Relaxed structures from a DFT study of the reaction Si-H + CH3OH → Si-OCH3 + H2 of one molecule with one Si-H bond in hydrogenated amorphous silicon carbonitride (SiCN:H) with 39% H (modelled as Si36N22C28H54)

They can include metastable forms, forms that only their symmetry keeps from distorting, and reference structures, such as a clean host or a free molecule. Many lattices were held, and may come from another functional. Learned potentials proposed many of the starting structures, and made any amorphous part.

A cell of the film after the reaction, with the volatile product taken out (29 C, 56 H, 22 N, 1 O and 36 Si atoms), relaxed in r2SCAN+rVV10:
144
Lattice="11.5693 0.2679 -0.4327 0.2692 11.4984 0.0281 -0.4302 0.0328 11.6362" pbc="T T T"
C 7.813 11.153 -0.047
Si 8.749 1.079 0.142
H 8.201 3.493 0.096
C 5.289 6.999 0.115
N 4.891 3.093 0.219
H 0.326 3.554 0.39
H 0.399 5.459 0.402
H 3.498 9.852 0.536
C 0.116 2.509 0.604
H 11.345 8.558 0.551
C 7.945 2.692 0.808
Si 3.344 3.777 0.775
H 6.076 6.841 0.858
Si 3.607 6.886 0.907
H 4.739 10.924 0.905
Si 1.7 1.604 1.018
H 10.952 2.799 0.976
C 0.66 8.938 0.96
Si 0.282 10.769 1.03
C 5.001 0.365 1.062
C 10.099 0.39 1.389
Si 6.208 3.186 1.382
H 10.638 1.285 1.729
H 8.515 2.946 1.721
Si 6.927 11.127 1.66
N 1.721 11.514 1.674
H 6.371 4.617 1.754
C 3.292 5.294 1.792
C 2.837 2.501 2.1
H 3.942 9.042 2.149
H 11.485 6.95 2.271
C 3.392 8.11 2.33
Si 4.249 1.342 2.436
H 4.212 5.15 2.385
H 6.116 8.938 2.448
Si 1.574 8.522 2.544
N 7.719 0.483 2.801
N 5.649 2.324 2.809
N 6.307 9.89 2.755
H 9.54 9.864 3.127
Si 9.608 11.348 3.063
C 0.838 6.967 3.221
Si 2.05 5.557 3.258
O 5.693 6.89 3.339
Si 2.056 11.407 3.354
H 7.555 6.087 3.596
C 3.588 0.165 3.744
Si 2.019 2.729 3.738
N 1.073 4.182 3.739
N 1.395 9.852 3.654
Si 6.804 1.544 3.832
Si 4.216 7.416 3.878
N 0.972 1.333 3.968
H 7.26 3.729 4.116
C 6.884 6.787 4.107
Si 5.3 10.457 4.092
H 7.38 7.764 4.178
H 0.576 7.096 4.281
N 7.645 2.872 4.512
H 10.685 5.776 4.495
N 3.282 5.998 4.476
N 10.209 0.286 4.597
Si 11.475 4.542 4.636
H 1.085 9.578 4.573
Si 11.309 1.642 4.73
N 10.427 3.141 4.739
H 5.369 4.451 4.832
C 5.849 0.465 4.997
C 4.651 8.888 5.013
H 6.689 6.406 5.116
H 9.524 8.69 5.088
Si 4.092 1.139 5.299
C 3.152 2.847 5.276
Si 3.987 4.607 5.34
Si 8.899 3.177 5.644
H 3.76 9.2 5.577
H 8.792 5.701 5.663
H 8.299 9.792 5.726
H 5.392 8.551 5.757
H 6.455 0.3 5.895
C 9.293 9.368 5.916
H 1.482 10.202 6.068
Si 10.603 10.689 6.064
H 0.748 8.58 6.155
C 8.707 4.878 6.377
N 0.855 4.271 6.52
N 0.666 1.508 6.634
C 0.743 9.586 6.601
Si 1.83 2.843 6.707
H 1.401 5.123 6.661
N 3.745 0.362 6.788
H 9.246 8.773 6.834
H 4.435 10.931 6.847
H 7.728 4.945 6.867
N 8.438 2.087 6.975
N 3.986 5.022 7.016
H 7.453 2.377 7.063
H 9.474 5.029 7.145
H 4.036 5.999 7.286
H 5.419 2.986 7.787
H 7.132 11.023 7.805
C 10.573 11.555 7.756
Si 0.267 0.901 8.19
Si 4.242 3.806 8.219
H 2.835 8.715 8.154
Si 3.232 0.854 8.338
Si 8.741 0.962 8.255
C 2.742 2.688 8.32
Si 1.613 9.572 8.252
H 11.243 5.076 8.579
H 0.709 6.174 8.556
N 7.691 11.369 8.581
C 1.992 11.333 8.735
H 10.801 6.743 9.032
H 9.218 8.678 9.017
H 5.515 1.196 9.158
C 0.064 5.775 9.345
Si 10.849 10.414 9.281
N 0.117 2.232 9.364
H 4.579 4.468 9.493
N 0.565 8.952 9.519
C 4.61 0.783 9.609
H 6.604 9.32 9.723
C 9.352 9.418 9.821
H 5.111 11.223 9.834
H 8.441 2.713 9.909
Si 1.714 2.763 9.891
C 8.926 1.729 10.006
Si 7.72 10.28 9.971
Si 10.727 1.897 10.277
H 3.514 9.531 10.484
Si 1.845 11.336 10.564
H 9.621 8.844 10.713
Si 0.985 5.603 10.941
C -0.018 11.355 10.93
N 1.932 4.143 10.954
H 4.96 6.268 10.971
H 6.283 0.229 11.082
C 2.248 1.449 11.095
Si 1.306 8.59 11.083
C 2.695 9.799 11.161
Si 4.087 1.476 11.271
N 1.935 7.002 11.29
H 5.012 8.009 11.282

A cell of the film after the reaction, with the volatile product taken out (29 C, 56 H, 22 N, 1 O and 36 Si atoms), relaxed in r2SCAN+rVV10:
144
Lattice="11.5693 0.2679 -0.4327 0.2692 11.4984 0.0281 -0.4302 0.0328 11.6362" pbc="T T T"
C 7.783 11.121 -0.098
H 8.169 3.46 0.042
Si 8.719 1.047 0.091
C 5.26 6.967 0.066
N 4.862 3.061 0.168
H 0.299 3.524 0.34
H 0.351 5.429 0.315
H 11.316 8.528 0.501
H 3.469 9.82 0.486
C 0.087 2.479 0.554
Si 3.315 3.746 0.725
C 7.914 2.66 0.756
H 6.046 6.803 0.808
H 10.923 2.769 0.925
Si 3.578 6.854 0.858
C 0.631 8.908 0.91
H 4.709 10.893 0.854
C 4.972 0.333 1.011
Si 1.671 1.573 0.968
Si 0.252 10.739 0.979
C 10.07 0.359 1.338
Si 6.178 3.154 1.331
Si 6.897 11.095 1.61
N 1.692 11.483 1.624
H 10.608 1.255 1.678
H 8.487 2.917 1.667
H 6.342 4.585 1.703
C 3.264 5.262 1.742
C 2.808 2.469 2.049
H 3.914 9.01 2.099
H 11.466 6.913 2.195
H 4.185 5.118 2.335
C 3.363 8.078 2.28
Si 4.219 1.31 2.385
H 6.097 8.901 2.407
Si 1.546 8.491 2.493
N 6.275 9.859 2.705
N 7.69 0.452 2.751
N 5.62 2.291 2.758
Si 9.579 11.317 3.012
H 9.512 9.832 3.074
Si 2.022 5.525 3.208
C 0.808 6.933 3.161
O 5.663 6.859 3.293
Si 2.027 11.375 3.303
H 7.506 6.016 3.572
N 1.367 9.819 3.604
C 3.559 0.134 3.694
Si 1.989 2.697 3.687
N 1.043 4.15 3.687
Si 6.775 1.513 3.782
Si 4.184 7.385 3.829
N 0.943 1.301 3.918
Si 5.271 10.425 4.043
H 7.23 3.697 4.066
C 6.848 6.74 4.069
H 7.367 7.705 4.128
H 0.528 7.059 4.217
H 10.655 5.744 4.444
N 3.25 5.967 4.428
N 10.179 0.254 4.546
N 7.615 2.841 4.463
H 1.069 9.541 4.526
Si 11.445 4.51 4.583
Si 11.279 1.609 4.679
N 10.397 3.109 4.687
H 5.336 4.418 4.773
C 5.819 0.434 4.947
H 9.478 8.669 5.031
C 4.618 8.858 4.964
H 6.64 6.379 5.082
Si 4.062 1.108 5.248
C 3.122 2.816 5.226
Si 3.957 4.574 5.288
H 3.727 9.171 5.526
Si 8.869 3.146 5.594
H 8.758 5.668 5.604
H 5.357 8.521 5.709
H 8.264 9.772 5.692
H 6.425 0.27 5.847
C 9.258 9.342 5.867
H 1.451 10.164 6.017
Si 10.572 10.657 6.014
H 0.715 8.542 6.112
C 8.681 4.849 6.323
N 0.825 4.238 6.466
N 0.636 1.475 6.583
H 1.37 5.09 6.61
C 0.711 9.55 6.552
N 3.716 0.331 6.737
Si 1.8 2.81 6.655
H 7.706 4.918 6.822
H 9.218 8.74 6.781
H 4.41 10.902 6.797
N 8.409 2.057 6.925
H 7.423 2.344 7.012
N 3.96 4.988 6.965
H 9.456 5.005 7.083
H 4.038 5.963 7.234
H 5.389 2.944 7.732
C 10.544 11.524 7.706
H 7.105 10.99 7.753
Si 0.237 0.87 8.139
H 2.805 8.685 8.104
Si 8.712 0.931 8.205
Si 4.215 3.768 8.165
Si 1.582 9.541 8.202
Si 3.201 0.822 8.287
C 2.712 2.656 8.269
H 11.239 5.057 8.494
H 0.732 6.139 8.486
N 7.662 11.337 8.53
C 1.962 11.302 8.684
H 10.814 6.734 8.933
H 9.19 8.646 8.967
H 5.486 1.162 9.107
Si 10.82 10.384 9.231
N 0.088 2.202 9.313
C 0.068 5.752 9.264
H 4.559 4.429 9.44
N 0.536 8.922 9.47
C 4.579 0.751 9.558
H 6.574 9.288 9.67
Si 1.685 2.732 9.84
C 9.323 9.387 9.771
H 5.079 11.191 9.784
H 8.409 2.68 9.859
Si 7.69 10.248 9.919
C 8.897 1.697 9.956
Si 10.698 1.868 10.226
H 3.485 9.5 10.434
Si 1.816 11.305 10.514
H 9.591 8.814 10.664
N 1.904 4.112 10.903
Si 0.959 5.573 10.874
H 4.929 6.239 10.918
C -0.048 11.325 10.879
H 6.252 0.196 11.033
C 2.219 1.418 11.044
Si 1.276 8.559 11.034
C 2.666 9.768 11.111
Si 4.058 1.445 11.22
N 1.905 6.97 11.242
H 4.985 7.979 11.238

A cell of the film after the gas was taken out (28 C, 54 H, 22 N and 36 Si atoms), relaxed in r2SCAN+rVV10:
140
Lattice="11.5693 0.2679 -0.4327 0.2692 11.4984 0.0281 -0.4302 0.0328 11.6362" pbc="T T T"
C 7.743 11.18 0.085
H 8.139 3.51 0.248
Si 8.686 1.097 0.283
C 5.242 6.986 0.292
N 4.828 3.096 0.363
H 0.266 3.568 0.536
H 0.351 5.47 0.562
C 0.053 2.523 0.748
H 11.288 8.565 0.691
H 3.435 9.847 0.674
Si 3.281 3.784 0.918
C 7.883 2.706 0.958
H 10.887 2.815 1.118
Si 3.544 6.893 1.05
H 6.016 6.984 1.066
C 0.602 8.948 1.097
H 4.651 10.93 1.052
C 4.92 0.365 1.21
Si 1.634 1.615 1.161
Si 0.219 10.778 1.165
C 10.038 0.401 1.524
Si 6.144 3.191 1.527
Si 6.847 11.135 1.786
N 1.655 11.526 1.814
H 10.581 1.295 1.863
H 8.45 2.959 1.872
H 6.298 4.623 1.903
C 3.228 5.301 1.936
C 2.771 2.511 2.243
H 3.933 9.02 2.278
H 11.43 6.965 2.394
H 4.144 5.15 2.535
C 3.337 8.118 2.464
Si 4.18 1.353 2.578
Si 1.524 8.535 2.68
N 6.147 9.884 2.823
N 7.658 0.472 2.935
N 5.587 2.32 2.949
H 6.754 9.11 3.1
Si 9.552 11.364 3.197
H 9.496 9.875 3.264
Si 1.983 5.567 3.403
C 0.778 6.981 3.352
Si 1.985 11.417 3.494
H 5.499 6.837 3.64
N 1.331 9.861 3.793
C 3.518 0.174 3.882
Si 1.953 2.742 3.881
N 1.006 4.193 3.882
Si 6.741 1.532 3.97
Si 4.166 7.405 4.015
N 0.906 1.345 4.11
Si 5.208 10.468 4.219
H 7.179 3.71 4.258
H 0.506 7.113 4.41
N 7.59 2.856 4.634
N 3.203 5.999 4.625
N 10.139 0.307 4.737
H 10.629 5.798 4.654
H 1.04 9.577 4.715
Si 11.415 4.561 4.786
Si 11.243 1.661 4.873
N 10.365 3.163 4.886
H 5.313 4.496 4.955
C 5.779 0.466 5.139
C 4.613 8.888 5.146
H 9.419 8.726 5.22
Si 4.03 1.148 5.442
C 3.093 2.856 5.417
Si 3.928 4.617 5.479
H 8.472 5.682 5.565
H 3.734 9.184 5.737
Si 8.827 3.209 5.768
H 5.377 8.548 5.863
H 8.22 9.828 5.918
H 6.382 0.305 6.04
C 9.216 9.394 6.064
H 1.409 10.217 6.206
Si 10.533 10.708 6.205
H 0.672 8.596 6.295
C 8.552 4.95 6.375
N 0.803 4.287 6.664
C 0.671 9.602 6.74
N 0.605 1.523 6.775
Si 1.772 2.856 6.85
H 1.357 5.135 6.797
N 3.686 0.37 6.932
H 7.615 4.979 6.946
H 9.361 5.269 7.043
H 9.194 8.784 6.973
H 4.388 10.945 6.993
N 8.398 2.172 7.151
N 3.929 5.022 7.157
H 7.437 2.516 7.295
H 4.042 5.996 7.421
H 7.052 11.082 7.941
C 10.504 11.579 7.894
H 5.367 2.988 7.956
Si 0.202 0.918 8.33
H 2.763 8.727 8.29
Si 8.681 1 8.396
Si 4.183 3.812 8.366
Si 1.543 9.585 8.389
Si 3.167 0.861 8.481
C 2.683 2.696 8.463
H 0.607 6.152 8.697
N 7.625 11.409 8.714
H 11.117 5.088 8.763
C 1.924 11.345 8.874
H 10.732 6.774 9.206
H 9.145 8.699 9.159
H 5.448 1.194 9.306
Si 10.781 10.433 9.419
N 0.056 2.248 9.506
C -0.028 5.781 9.507
H 4.51 4.486 9.637
N 0.494 8.966 9.657
C 4.541 0.784 9.755
H 6.53 9.357 9.843
Si 1.653 2.774 10.033
C 9.278 9.446 9.957
H 5.037 11.223 9.982
H 8.385 2.737 10.059
Si 7.648 10.313 10.097
C 8.866 1.751 10.153
Si 10.667 1.913 10.419
H 3.452 9.543 10.62
Si 1.781 11.346 10.704
H 9.541 8.879 10.856
N 1.872 4.152 11.097
Si 0.922 5.612 11.087
C -0.082 11.369 11.068
H 6.217 0.263 11.217
C 2.182 1.459 11.238
Si 1.243 8.599 11.218
H 4.981 6.159 11.269
H 4.931 7.93 11.332
C 2.631 9.808 11.296
Si 4.019 1.479 11.416
N 1.879 7.01 11.424

A cell of the film with the gas or its products, at a minimum along the reaction's path (29 C, 58 H, 22 N, 1 O and 36 Si atoms), relaxed in r2SCAN+rVV10:
146
Lattice="11.2074 -0.1609 0 -0.1613 11.5685 -0.4409 -0.002 -0.445 11.0987" pbc="T T T"
C 5.592 8.314 -0.183
C 1.038 8.028 -0.141
Si 3.791 2.106 0.054
C -0.002 5.122 0.224
H 0.164 8.618 0.171
N 3.371 3.788 0.289
N 8.156 6.789 0.285
N 6.6 10.923 0.309
C 5.676 2.361 0.428
H 1.025 5.358 0.524
Si 4.681 6.833 0.481
H 0.29 3.219 0.586
Si 7.468 5.231 0.632
H 10.52 5.717 0.612
H 1.546 7.629 0.73
H 6.346 0.27 0.827
O 10.797 3.704 0.762
N 5.718 5.436 0.78
H 10.129 10.608 0.783
N 9.122 10.528 0.893
Si 2.93 10.998 0.918
H 8.517 7.286 1.096
Si 5.861 9.614 1.075
Si 4.902 3.964 1.157
H 5.946 1.784 1.322
N 3.249 1.164 1.405
H 0.703 11.199 1.506
N 4.363 10.207 1.738
H 3.041 8.07 1.807
C 3.704 7.228 1.999
H 0.443 1.982 2.071
N 7.123 9.064 2.108
H 1.223 9.628 2.146
C 1.499 10.686 2.051
H 3.094 6.351 2.246
C 8.059 4.636 2.303
H 9.148 4.542 2.357
Si 8.629 9.831 2.438
H 7.644 3.64 2.515
H 0.197 4.546 2.66
H 6.948 8.226 2.659
H 9.581 8.723 2.743
H 10.523 10.934 2.697
C 4.289 3.597 2.853
H 4.308 7.49 2.866
Si 3.551 1.887 3.018
H 3.535 4.361 3.079
H 7.71 5.308 3.098
H 5.835 1.22 3.39
Si 4.557 10.696 3.409
Si 0.541 2.429 3.482
N 0.597 4.147 3.507
H 5.057 3.66 3.625
H 1.385 7.15 3.802
Si 1.686 11.339 3.809
C 4.884 0.937 3.863
H 5.871 7.418 3.923
N 8.563 10.781 3.998
H 9.498 2.073 4.13
C 2.09 1.682 4.202
H 3.985 6.078 4.217
N 3.075 10.475 4.324
Si 10.309 -0.111 4.448
N 10.378 1.619 4.374
N 5.904 10.05 4.371
H 7.276 1.877 4.755
C 1.441 6.766 4.831
N 0.326 11.069 4.917
H 5.262 4.665 4.997
Si 0.654 5.056 4.971
H 9.518 5.675 4.975
Si 5.83 8.426 5.021
Si 7.213 11.043 5.097
Si 3.257 6.752 5.29
H 8.282 8.172 5.381
H 0.868 7.47 5.451
Si 5.106 1.251 5.681
C 6.965 1.33 5.655
C 10.147 5.109 5.673
H 9.683 4.128 5.825
C 4.13 8.344 5.847
Si 2.329 2.493 5.928
N 1.658 4.108 6.02
C 7.415 7.924 6.01
Si 3.509 10.141 5.956
H 7.414 4.535 6.11
H 7.359 6.83 6.105
Si 4.99 4.353 6.417
C 4.139 2.622 6.513
H 10.138 5.639 6.632
H 9.635 1.891 6.655
N 4.784 -0.118 6.785
C 6.818 4.128 6.938
C 3.78 5.774 6.908
H 0.286 2.127 6.955
C 7.394 10.629 6.989
Si 0.842 -0.169 7.063
C 1.236 1.633 7.2
Si 7.336 2.322 7.192
C 2.171 10.395 7.226
Si 2.168 4.98 7.437
H 1.735 9.404 7.376
Si 4.284 7.475 7.471
H 10.235 9.693 7.529
C 9.084 1.853 7.601
Si 7.282 8.837 7.638
H 1.191 6.079 7.695
C 10.433 10.758 7.725
H 7.082 4.719 7.822
Si 5.955 -0.193 8.082
N 5.763 8.101 8.107
Si 8.935 0.103 8.304
Si 4.558 2.261 8.342
H 9.61 2.462 8.347
C 6.25 1.574 8.528
H 10.877 10.771 8.737
N 2.144 3.92 8.824
N 3.353 8.099 8.848
H 0.796 8.796 8.779
Si 3.067 11.008 8.83
Si 1.698 2.224 8.878
N 4.756 3.84 9.027
C 4.874 10.566 9.046
H 7.035 6.21 9.229
H 9.207 8.55 9.318
C 3.244 1.296 9.41
H 5.674 4.078 9.389
H 8.037 4.055 9.444
Si 4.892 8.758 9.438
C 8.132 8.786 9.405
H 3.326 6.593 9.726
Si 1.924 8.629 9.721
H 0.579 2.017 9.846
Si 3.391 4.298 9.967
C 8.46 0.432 10.139
Si 7.062 1.85 10.207
H -0.064 4.686 10.226
Si 7.282 7.291 10.217
N 2.476 10.173 10.343
H 5.256 -0.387 10.361
C 7.952 3.526 10.402
H 0.65 6.744 10.371
N 3.485 5.889 10.452
H 9.36 0.908 10.569
Si 8.093 10.36 10.6
H 8.992 3.284 10.674

A cell of the film with the gas or its products, at a minimum along the reaction's path (29 C, 58 H, 22 N, 1 O and 36 Si atoms), relaxed in r2SCAN+rVV10:
146
Lattice="11.2074 -0.1609 0 -0.1613 11.5685 -0.4409 -0.002 -0.445 11.0987" pbc="T T T"
C 1.08 7.978 -0.158
C 5.63 8.301 -0.184
Si 3.805 2.101 0.044
H 0.179 8.534 0.142
N 3.404 3.785 0.276
N 8.187 6.775 0.341
N 6.62 10.912 0.298
C 5.694 2.352 0.423
C 0.075 4.846 0.363
H 10.818 3.704 0.538
H 1.15 4.74 0.531
Si 4.701 6.828 0.477
Si 7.469 5.204 0.652
H 1.571 7.59 0.727
H 6.37 0.26 0.824
N 5.733 5.428 0.781
H 10.149 10.562 0.769
H 10.023 6.119 0.867
N 9.14 10.52 0.887
Si 2.942 10.996 0.909
Si 5.882 9.608 1.075
Si 4.918 3.954 1.154
H 8.301 7.318 1.202
H 5.964 1.771 1.315
O 10.786 5.663 1.277
N 3.265 1.161 1.394
H 0.72 11.218 1.487
N 4.381 10.203 1.731
H 3.062 8.07 1.796
H 0.393 2.142 2.01
C 3.721 7.226 1.991
C 1.506 10.695 2.039
N 7.147 9.058 2.114
H 1.218 9.639 2.132
H 3.101 6.355 2.233
C 8.014 4.536 2.313
H 9.092 4.366 2.374
Si 8.653 9.836 2.439
H 7.503 3.582 2.51
H 6.933 8.276 2.73
H 10.533 10.959 2.684
C 4.295 3.599 2.846
H 0.16 4.737 2.751
H 9.611 8.738 2.751
H 4.322 7.485 2.86
Si 3.55 1.893 3.006
H 3.538 4.365 3.056
H 7.725 5.225 3.118
H 5.832 1.233 3.381
Si 4.563 10.701 3.402
Si 0.524 2.496 3.45
N 0.557 4.209 3.533
H 5.051 3.665 3.628
H 1.361 7.157 3.829
Si 1.686 11.359 3.794
C 4.884 0.942 3.855
H 5.881 7.423 3.92
N 8.575 10.797 3.99
H 9.488 2.094 4.126
C 2.073 1.711 4.171
H 3.973 6.083 4.213
N 10.378 1.647 4.346
N 3.078 10.493 4.319
Si 10.318 -0.083 4.434
N 5.913 10.054 4.362
H 7.284 1.877 4.749
C 1.438 6.789 4.863
N 0.331 11.09 4.906
H 5.269 4.67 4.991
Si 0.646 5.083 5.012
H 9.515 5.694 5.038
Si 5.837 8.432 5.019
Si 7.223 11.046 5.088
Si 3.258 6.759 5.294
H 8.293 8.176 5.367
H 0.882 7.502 5.488
C 6.969 1.331 5.648
Si 5.11 1.253 5.672
C 10.15 5.136 5.739
C 4.142 8.351 5.845
Si 2.326 2.505 5.916
H 9.691 4.155 5.903
Si 3.514 10.147 5.949
N 1.663 4.12 6.032
C 7.428 7.925 5.998
H 7.422 4.527 6.095
H 7.373 6.831 6.086
Si 4.997 4.353 6.411
C 4.142 2.623 6.501
H 9.641 1.887 6.642
H 10.146 5.676 6.693
N 4.794 -0.117 6.779
C 6.826 4.125 6.927
C 3.794 5.777 6.905
H 0.292 2.131 6.953
C 7.405 10.624 6.983
Si 0.851 -0.162 7.054
C 1.244 1.639 7.195
Si 7.343 2.319 7.184
C 2.177 10.395 7.219
Si 2.183 4.985 7.446
H 1.74 9.404 7.369
Si 4.304 7.474 7.467
H 10.25 9.692 7.516
C 9.092 1.849 7.589
Si 7.302 8.828 7.632
H 1.213 6.088 7.712
C 10.444 10.757 7.716
H 7.093 4.723 7.805
Si 5.967 -0.198 8.074
N 5.791 8.084 8.107
Si 8.947 0.098 8.293
Si 4.564 2.253 8.331
H 9.624 2.458 8.331
C 6.261 1.571 8.523
H 10.89 10.77 8.727
N 2.158 3.922 8.829
N 3.379 8.097 8.845
H 0.819 8.78 8.774
Si 3.076 11 8.825
Si 1.702 2.226 8.882
N 4.772 3.835 9.008
C 4.887 10.559 9.04
H 7.116 6.191 9.232
H 9.239 8.55 9.308
C 3.253 1.291 9.402
H 5.691 4.068 9.37
H 8.017 4.062 9.441
Si 4.92 8.749 9.435
C 8.163 8.775 9.402
H 3.355 6.59 9.717
Si 1.944 8.61 9.719
H 0.587 2.028 9.853
Si 3.415 4.295 9.958
C 8.475 0.426 10.131
Si 7.074 1.839 10.201
Si 7.321 7.276 10.224
N 2.488 10.161 10.337
H 5.27 -0.392 10.353
C 7.969 3.526 10.398
H 11.109 4.529 10.418
N 3.523 5.884 10.437
H 0.732 6.67 10.363
H 9.383 0.894 10.556
H 9.022 3.298 10.617
Si 8.114 10.351 10.593

A cell of the film with the gas or its products, at a minimum along the reaction's path (29 C, 58 H, 22 N, 1 O and 36 Si atoms), relaxed in r2SCAN+rVV10:
146
Lattice="11.2074 -0.1609 0 -0.1613 11.5685 -0.4409 -0.002 -0.445 11.0987" pbc="T T T"
C 5.629 8.416 -0.201
C 1.085 8.039 -0.138
Si 3.811 2.208 0.037
H 10.707 2.524 0.121
N 8.21 6.895 0.24
H 0.182 8.596 0.154
N 3.413 3.893 0.29
N 6.62 11.023 0.3
C 5.712 2.457 0.396
Si 4.731 6.927 0.459
Si 7.528 5.347 0.625
N 5.777 5.53 0.743
H 6.339 0.359 0.778
H 1.609 7.701 0.75
H 10.142 10.689 0.75
N 9.135 10.634 0.865
Si 2.959 11.088 0.906
H 8.636 7.386 1.021
Si 4.958 4.058 1.126
Si 5.887 9.709 1.067
C 10.534 2.693 1.183
H 5.986 1.88 1.289
H 10.472 3.775 1.344
N 3.305 1.248 1.38
H 9.579 2.231 1.476
H 0.729 11.303 1.481
N 4.384 10.291 1.731
H 3.104 8.153 1.814
O 0.411 2.278 1.893
C 3.764 7.305 1.987
C 1.519 10.788 2.029
N 7.152 9.165 2.101
H 1.251 9.729 2.136
H 3.152 6.426 2.219
C 8.093 4.844 2.339
Si 8.644 9.962 2.415
H 7.834 3.796 2.549
H 9.168 4.955 2.512
H 6.992 8.32 2.644
H 10.547 11.231 2.633
H 0.876 4.805 2.709
H 9.631 8.891 2.739
C 4.366 3.689 2.83
H 4.373 7.546 2.855
Si 3.57 1.996 2.983
H 3.656 4.482 3.092
H 7.561 5.461 3.076
H 5.835 1.319 3.371
Si 4.561 10.799 3.395
Si 0.544 2.638 3.492
H 5.151 3.706 3.587
N 0.527 4.36 3.554
C 4.885 1.037 3.846
H 1.343 7.307 3.862
H 5.881 7.523 3.912
N 8.58 10.949 3.953
C 2.087 1.831 4.147
Si 1.849 -0.099 4.211
H 3.931 6.18 4.206
H 9.519 2.327 4.253
N 5.916 10.159 4.349
N 3.072 10.599 4.311
Si 10.32 0.091 4.412
N 10.4 1.835 4.401
H 7.268 1.991 4.727
C 1.424 6.918 4.889
N 0.327 11.218 4.871
H 5.257 4.784 4.973
Si 0.637 5.214 5.045
Si 5.84 8.537 5.003
H 9.501 5.811 5.128
Si 7.222 11.162 5.061
Si 3.251 6.871 5.298
H 8.293 8.283 5.352
H 0.877 7.626 5.526
C 6.964 1.445 5.629
Si 5.105 1.359 5.66
C 10.148 5.222 5.79
C 4.142 8.458 5.832
Si 2.334 2.622 5.904
H 9.694 4.234 5.917
Si 3.506 10.253 5.94
N 1.666 4.238 6.043
C 7.428 8.031 5.983
H 7.418 4.641 6.079
H 7.375 6.937 6.075
Si 4.995 4.464 6.393
C 4.143 2.734 6.489
H 9.647 2.001 6.635
N 4.781 -0.006 6.767
H 10.159 5.711 6.771
H 0.299 2.242 6.938
C 6.824 4.237 6.91
C 3.798 5.885 6.902
C 7.388 10.733 6.947
Si 0.845 -0.054 7.025
C 1.252 1.746 7.172
Si 7.34 2.43 7.166
C 2.165 10.497 7.21
H 10.173 9.799 7.265
H 1.727 9.507 7.365
Si 2.191 5.098 7.458
Si 4.307 7.583 7.455
C 9.086 1.952 7.574
Si 7.296 8.944 7.609
C 10.406 10.819 7.613
H 1.227 6.207 7.718
H 7.09 4.834 7.789
Si 5.961 -0.086 8.055
N 5.785 8.208 8.089
Si 8.932 0.19 8.249
Si 4.562 2.363 8.322
H 9.613 2.549 8.328
C 6.259 1.683 8.502
H 10.818 10.676 8.621
N 2.15 4.034 8.837
N 3.378 8.195 8.833
H 0.812 8.873 8.795
Si 3.073 11.099 8.817
Si 1.705 2.335 8.858
N 4.761 3.938 9.01
C 4.887 10.669 9.025
H 7.048 6.31 9.204
H 9.232 8.666 9.276
C 3.247 1.395 9.398
H 5.681 4.179 9.365
H 7.988 4.181 9.442
Si 4.915 8.861 9.424
C 8.155 8.89 9.37
H 3.387 6.686 9.701
Si 1.948 8.684 9.726
H 0.567 2.138 9.781
Si 3.407 4.397 9.969
C 8.456 0.507 10.081
Si 7.087 1.943 10.176
Si 7.314 7.393 10.185
H 5.262 -0.276 10.336
N 2.512 10.235 10.337
C 7.997 3.625 10.391
N 3.535 5.99 10.435
H 0.746 6.704 10.415
H 9.365 0.97 10.487
H 9.069 3.431 10.546
Si 8.104 10.453 10.57
H 0.629 -0.216 10.94
H 0.015 0.204 11.003
